Relaxed point defects in CdZnSi2P4 (I-4)

Each is one defect in a periodic cell, named by the atoms that it adds and removes. Nearby atoms may have rearranged, and its site needn't be the most stable one. Unless it was free, the lattice is the bulk crystal's, which may come from another functional.

Tl in place of one Si atom (Cd6P24Si11TlZn6, charge -1), loosely relaxed in r2SCAN:
48
Lattice="2.7633 -8.29 -5.2562 2.7633 8.29 -5.2562 8.29 -2.7633 5.2562" pbc="T T T"
Cd 5.536 -0.007 -10.498
Zn 5.556 -2.773 -7.896
Si 8.289 -0.031 -7.879
Zn 5.485 2.769 -7.841
P 4.239 -4.33 -6.619
P 6.868 -1.272 -6.641
P 4.224 1.164 -6.604
Cd 2.78 -2.76 -5.258
Si 5.581 -0.055 -5.286
Si 5.475 -5.59 -5.216
Cd 8.289 -2.741 -5.155
P 4.176 4.307 -4.059
P 6.884 1.18 -4.031
P 6.702 -4.236 -3.871
P 4.329 -1.302 -3.892
P 4.271 -6.849 -3.807
P 12.309 -4.22 -3.824
P 9.901 -1.299 -3.84
Zn 2.717 0.015 -2.669
Si 11.02 2.764 -2.652
Zn 8.306 -5.534 -2.648
Si 5.503 -2.769 -2.639
Si 11.082 -2.774 -2.625
Zn 8.285 -0.05 -2.646
Tl 5.541 2.764 -2.607
P 9.655 -9.469 -1.376
P 7.005 -7.114 -1.403
P 9.608 -3.964 -1.379
P 4.046 -3.939 -1.371
P 6.955 -1.565 -1.377
P 1.411 -1.523 -1.447
P 9.55 1.578 -1.427
P 3.937 1.397 -1.226
P 7.114 4.13 -1.206
Cd 5.542 -5.519 -0.07
Cd 11.012 0 -0.096
Si 8.31 -8.294 -0.005
Si 8.281 -2.757 -0.016
Si 2.697 -2.717 -0.044
Si 8.348 2.809 0.023
Cd 5.531 -0.037 0.072
P 7.068 -4.073 1.339
P 9.491 -1.418 1.332
P 9.496 -6.959 1.368
P 3.94 -1.496 1.396
P 7.118 1.465 1.352
Si 8.317 0.028 2.618
Zn 5.576 -2.745 2.659

Tl in place of one Si atom (Cd6P24Si11TlZn6, charge +1), loosely relaxed in r2SCAN:
48
Lattice="2.7633 -8.29 -5.2562 2.7633 8.29 -5.2562 8.29 -2.7633 5.2562" pbc="T T T"
Cd 5.533 0.002 -10.497
Zn 5.564 -2.801 -7.875
Si 8.271 -0.02 -7.869
Zn 5.474 2.771 -7.843
P 4.255 -4.333 -6.61
P 6.876 -1.286 -6.631
P 4.226 1.173 -6.606
Si 5.57 -0.064 -5.286
Si 5.463 -5.579 -5.169
Cd 2.776 -2.764 -5.247
Cd 8.298 -2.773 -5.18
P 6.901 1.197 -4.065
P 4.166 4.312 -4.112
P 6.72 -4.237 -3.869
P 4.331 -1.297 -3.89
P 9.91 -1.332 -3.866
P 4.251 -6.851 -3.796
P 12.339 -4.211 -3.802
Zn 2.725 0 -2.677
Zn 8.299 -5.528 -2.634
Si 5.515 -2.76 -2.65
Si 11.089 -2.786 -2.601
Zn 8.283 -0.06 -2.642
Tl 5.523 2.744 -2.558
P 9.647 -9.47 -1.368
P 7.006 -7.114 -1.405
P 9.614 -3.975 -1.374
P 4.046 -3.935 -1.408
P 6.958 -1.557 -1.382
P 1.397 -1.504 -1.449
P 9.516 1.611 -1.429
P 7.184 4.104 -1.255
P 3.899 1.403 -1.223
Cd 5.541 -5.491 -0.105
Si 2.724 -2.704 -0.071
Cd 10.978 -0.036 -0.105
Si 8.305 -8.287 -0.005
Si 8.289 -2.763 -0.016
Cd 5.543 -0.044 0.056
Si 8.361 2.799 0.105
P 7.053 -4.068 1.321
P 9.483 -1.415 1.342
P 9.487 -6.963 1.38
P 3.93 -1.477 1.392
P 7.099 1.455 1.37
Si 8.257 -5.508 2.597
Zn 5.604 -2.711 2.63
Si 8.312 0.028 2.646

Tl in place of one Si atom (Cd6P24Si11TlZn6, charge +3), loosely relaxed in r2SCAN:
48
Lattice="2.7633 -8.29 -5.2562 2.7633 8.29 -5.2562 8.29 -2.7633 5.2562" pbc="T T T"
Zn 5.553 -2.783 -7.892
Si 8.262 0.023 -7.874
Zn 5.457 2.79 -7.841
P 6.895 -1.299 -6.662
P 4.258 -4.313 -6.64
P 4.245 1.163 -6.615
Si 5.562 -0.077 -5.287
Si 5.445 -5.536 -5.167
Cd 2.78 -2.776 -5.243
Cd 8.279 -2.768 -5.172
P 6.929 1.15 -4.062
P 4.159 4.297 -4.098
P 6.721 -4.234 -3.858
P 9.915 -1.36 -3.871
P 4.325 -1.312 -3.876
P 4.229 -6.836 -3.813
P 12.347 -4.2 -3.83
Zn 2.715 -0.018 -2.667
Si 11.016 2.753 -2.656
Zn 8.287 -5.508 -2.607
Si 5.512 -2.763 -2.631
Si 11.093 -2.802 -2.591
Zn 8.3 -0.098 -2.642
Tl 5.563 2.736 -2.55
P 9.64 -9.454 -1.396
P 6.998 -7.107 -1.373
P 9.625 -3.988 -1.362
P 4.037 -3.948 -1.395
P 6.972 -1.575 -1.367
P 1.373 -1.515 -1.444
P 9.516 1.58 -1.426
P 7.187 4.145 -1.269
P 3.869 1.373 -1.193
Cd 5.533 -5.47 -0.087
Si 2.714 -2.701 -0.066
Cd 10.985 -0.052 -0.108
Cd 11.043 -11.028 -0.007
Si 8.307 -8.292 0.012
Si 8.306 -2.779 -0.001
Cd 5.596 -0.033 0.041
Si 8.364 2.807 0.089
P 7.054 -4.079 1.334
P 9.49 -6.967 1.379
P 3.931 -1.441 1.358
P 9.494 -1.426 1.352
P 7.08 1.488 1.374
Zn 5.609 -2.676 2.592
Si 8.313 0.043 2.629

Tl in place of one Si atom (Cd6P24Si11TlZn6, atomic moments summing to 0.6 μB), loosely relaxed in r2SCAN:
48
Lattice="2.7633 -8.29 -5.2562 2.7633 8.29 -5.2562 8.29 -2.7633 5.2562" pbc="T T T"
Cd 5.535 -0.002 -10.498
Zn 5.559 -2.778 -7.883
Si 8.281 -0.024 -7.879
Zn 5.481 2.77 -7.84
P 4.246 -4.329 -6.617
P 6.876 -1.276 -6.633
P 4.227 1.168 -6.603
Cd 2.778 -2.763 -5.253
Si 5.577 -0.06 -5.282
Si 5.466 -5.586 -5.197
Cd 8.291 -2.759 -5.164
P 4.166 4.315 -4.087
P 6.89 1.193 -4.043
P 6.708 -4.24 -3.872
P 4.33 -1.301 -3.891
P 9.904 -1.314 -3.854
P 4.26 -6.849 -3.803
P 12.323 -4.211 -3.813
Zn 2.721 0.009 -2.675
Zn 8.301 -5.532 -2.641
Si 5.509 -2.766 -2.644
Si 11.086 -2.778 -2.612
Zn 8.285 -0.054 -2.639
Tl 5.525 2.753 -2.577
P 9.653 -9.47 -1.373
P 7.004 -7.115 -1.405
P 9.611 -3.969 -1.379
P 4.047 -3.936 -1.387
P 6.956 -1.564 -1.377
P 1.406 -1.512 -1.449
P 9.535 1.599 -1.426
P 3.919 1.396 -1.221
P 7.151 4.121 -1.232
Cd 5.542 -5.509 -0.09
Si 2.71 -2.708 -0.06
Cd 10.994 -0.025 -0.098
Si 8.308 -8.292 -0.01
Si 8.286 -2.764 -0.017
Cd 5.538 -0.042 0.066
Si 8.354 2.806 0.067
P 7.06 -4.075 1.328
P 9.484 -1.419 1.337
P 9.491 -6.964 1.373
P 3.934 -1.49 1.395
P 7.109 1.461 1.362
Si 8.262 -5.517 2.598
Zn 5.596 -2.728 2.637
Si 8.315 0.028 2.631

Tl in place of one Si atom (Cd6P24Si11TlZn6, charge +2, atomic moments summing to 0.5 μB), loosely relaxed in r2SCAN:
48
Lattice="2.7633 -8.29 -5.2562 2.7633 8.29 -5.2562 8.29 -2.7633 5.2562" pbc="T T T"
Zn 5.563 -2.809 -7.888
Si 8.269 -0.008 -7.879
Zn 5.471 2.768 -7.853
P 6.893 -1.307 -6.655
P 4.262 -4.335 -6.626
P 4.236 1.162 -6.619
Cd 2.763 -8.289 -5.255
Si 5.568 -0.083 -5.307
Si 5.464 -5.571 -5.176
Cd 2.785 -2.78 -5.246
Cd 8.291 -2.779 -5.18
P 6.922 1.153 -4.081
P 4.17 4.294 -4.11
P 6.726 -4.246 -3.869
P 9.92 -1.363 -3.877
P 4.335 -1.306 -3.89
P 4.247 -6.855 -3.814
P 12.349 -4.218 -3.817
Si 5.519 -2.768 -2.65
Zn 8.299 -0.097 -2.659
Zn 2.721 -0.012 -2.68
Si 11.019 2.761 -2.661
Zn 8.295 -5.524 -2.617
Si 11.098 -2.808 -2.6
Tl 5.567 2.744 -2.572
P 1.389 -1.515 -1.454
P 9.648 -9.467 -1.378
P 7 -7.121 -1.388
P 9.626 -3.991 -1.369
P 4.046 -3.948 -1.41
P 6.97 -1.575 -1.383
P 9.514 1.584 -1.44
P 7.198 4.119 -1.26
P 3.898 1.377 -1.218
Cd 5.543 -5.478 -0.1
Si 2.72 -2.711 -0.078
Cd 10.985 -0.051 -0.114
Si 8.309 -8.297 0.003
Si 8.303 -2.777 -0.014
Cd 5.586 -0.048 0.045
Si 8.369 2.792 0.095
P 7.057 -4.075 1.326
P 9.489 -1.423 1.342
P 9.49 -6.972 1.377
P 3.934 -1.465 1.365
P 7.094 1.466 1.376
Zn 5.612 -2.691 2.607
Si 8.316 0.026 2.638
